Relaxed surfaces of LaRhP (I41md)

Miller indices refer to the conventional cell with roughly a = 4.1 Å, c = 14.2 Å. A slab's termination, or an adsorbate's site, needn't be the most stable one. Unless it was free, the lattice is the bulk crystal's, which may come from another functional.

A (112) slab (6 La, 6 P and 6 Rh atoms), relaxed in RPBE with the first 10 atoms held:
18
Lattice="5.9024 0 0 0 7.8439 0 0 0 22.0192" pbc="T T F"
P 4.362 1.737 6.721
P 0.065 5.659 6.721
La 1.497 2.779 7.07
La 2.93 6.701 7.07
Rh 0.011 0.071 7.411
Rh 4.416 3.993 7.411
P 1.476 0.612 9.304
P 2.951 4.534 9.304
La 4.427 1.678 9.737
La 0 5.6 9.737
Rh 1.486 2.852 10.25
Rh 2.941 6.774 10.25
P 0.011 3.411 12.016
P 4.416 7.333 12.016
La 1.412 0.552 12.329
La 3.015 4.474 12.329
Rh 4.696 1.618 12.909
Rh 5.633 5.54 12.909

A (112) slab with C added as an adsorbate (1 C, 6 La, 6 P and 6 Rh atoms), relaxed in RPBE with the first 10 atoms held:
19
Lattice="5.9024 0 0 0 7.8439 0 0 0 22.0192" pbc="T T F"
Rh 4.696 1.616 6.619
Rh 5.633 5.538 6.619
La 1.411 0.552 7.2
La 3.016 4.474 7.2
P 0.014 3.409 7.515
P 4.413 7.33 7.515
Rh 1.476 2.854 9.304
Rh 2.951 6.776 9.304
La 4.427 1.678 9.782
La 0 5.6 9.782
P 1.495 0.61 10.259
P 2.997 4.506 10.3
Rh 5.848 0.061 12.004
Rh 4.524 4.091 12.236
La 1.613 2.695 12.469
C 5.571 6.024 12.515
La 2.836 6.711 12.474
P 4.353 1.708 12.778
P 0.167 4.997 13.827

A (112) slab with C added as an adsorbate (1 C, 6 La, 6 P and 6 Rh atoms), relaxed in RPBE with the first 10 atoms held:
19
Lattice="5.9024 0 0 0 7.8439 0 0 0 22.0192" pbc="T T F"
Rh 4.696 1.616 6.619
Rh 5.633 5.538 6.619
La 1.411 0.552 7.2
La 3.016 4.474 7.2
P 0.014 3.409 7.515
P 4.413 7.33 7.515
Rh 1.476 2.854 9.304
Rh 2.951 6.776 9.304
La 4.427 1.678 9.782
La 0 5.6 9.782
P 2.947 4.502 10.201
P 1.478 0.614 10.262
Rh 4.265 3.819 12.053
Rh 0.085 0.261 12.204
La 3.256 6.734 12.43
La 1.408 2.743 12.563
C 5.607 5.001 12.629
P 4.163 1.644 12.843
P 0.507 6.246 13.46

A (112) slab (6 La, 6 P and 6 Rh atoms), relaxed in RPBE with the first 10 atoms held:
18
Lattice="5.9024 0 0 0 7.8439 0 0 0 22.0192" pbc="T T F"
Rh 4.696 1.616 6.619
Rh 5.633 5.538 6.619
La 1.411 0.552 7.2
La 3.016 4.474 7.2
P 0.014 3.409 7.515
P 4.413 7.33 7.515
Rh 1.476 2.854 9.304
Rh 2.951 6.776 9.304
La 4.427 1.678 9.782
La 0 5.6 9.782
P 1.452 0.592 10.283
P 2.973 4.514 10.282
Rh 5.898 0.05 12.146
Rh 4.428 3.973 12.147
La 1.491 2.771 12.468
La 2.931 6.69 12.471
P 4.354 1.722 12.82
P 0.067 5.645 12.82

A (112) slab with CH3 added as an adsorbate (1 C, 3 H, 6 La, 6 P and 6 Rh atoms), relaxed in RPBE with the first 10 atoms held:
22
Lattice="5.9024 0 0 0 7.8439 0 0 0 22.0192" pbc="T T F"
P 4.362 1.737 6.721
P 0.065 5.659 6.721
La 1.497 2.779 7.07
La 2.93 6.701 7.07
Rh 0.011 0.071 7.411
Rh 4.416 3.993 7.411
P 1.476 0.612 9.304
P 2.951 4.534 9.304
La 4.427 1.678 9.737
La 0 5.6 9.737
Rh 1.49 2.833 10.191
Rh 2.943 6.78 10.265
P 5.901 3.312 11.995
P 4.468 7.402 11.983
La 2.987 4.457 12.337
La 1.447 0.61 12.413
Rh 5.579 5.513 12.803
Rh 4.407 1.715 12.984
C 3.003 1.467 14.636
H 2.059 2.055 14.682
H 2.74 0.414 14.877
H 3.591 1.812 15.502

A (112) slab with CH3 added as an adsorbate (1 C, 3 H, 6 La, 6 P and 6 Rh atoms), relaxed in RPBE with the first 10 atoms held:
22
Lattice="5.9024 0 0 0 7.8439 0 0 0 22.0192" pbc="T T F"
P 4.362 1.737 6.721
P 0.065 5.659 6.721
La 1.497 2.779 7.07
La 2.93 6.701 7.07
Rh 0.011 0.071 7.411
Rh 4.416 3.993 7.411
P 1.476 0.612 9.304
P 2.951 4.534 9.304
La 4.427 1.678 9.737
La 0 5.6 9.737
Rh 1.496 2.85 10.21
Rh 2.98 6.788 10.263
P 5.86 3.35 11.954
P 4.485 7.394 12.022
La 1.494 0.603 12.368
La 2.998 4.449 12.369
Rh 5.677 5.547 12.81
Rh 4.426 1.692 12.922
H 1.969 2.645 14.299
C 3.019 2.309 14.487
H 3.477 3.121 15.084
H 2.933 1.462 15.19

A (112) slab with CH3 added as an adsorbate (1 C, 3 H, 6 La, 6 P and 6 Rh atoms), relaxed in RPBE with the first 10 atoms held:
22
Lattice="5.9024 0 0 0 7.8439 0 0 0 22.0192" pbc="T T F"
Rh 4.696 1.616 6.619
Rh 5.633 5.538 6.619
La 1.411 0.552 7.2
La 3.016 4.474 7.2
P 0.014 3.409 7.515
P 4.413 7.33 7.515
Rh 1.476 2.854 9.304
Rh 2.951 6.776 9.304
La 4.427 1.678 9.782
La 0 5.6 9.782
P 2.991 4.505 10.246
P 1.44 0.584 10.27
Rh 4.46 3.962 12.135
Rh 0.052 0.035 12.177
La 1.485 2.833 12.395
La 2.945 6.621 12.411
P 0.102 5.614 12.818
P 4.42 1.705 12.906
C 3.973 1.565 14.771
H 3.002 2.033 15.014
H 3.945 0.515 15.105
H 4.731 2.088 15.374
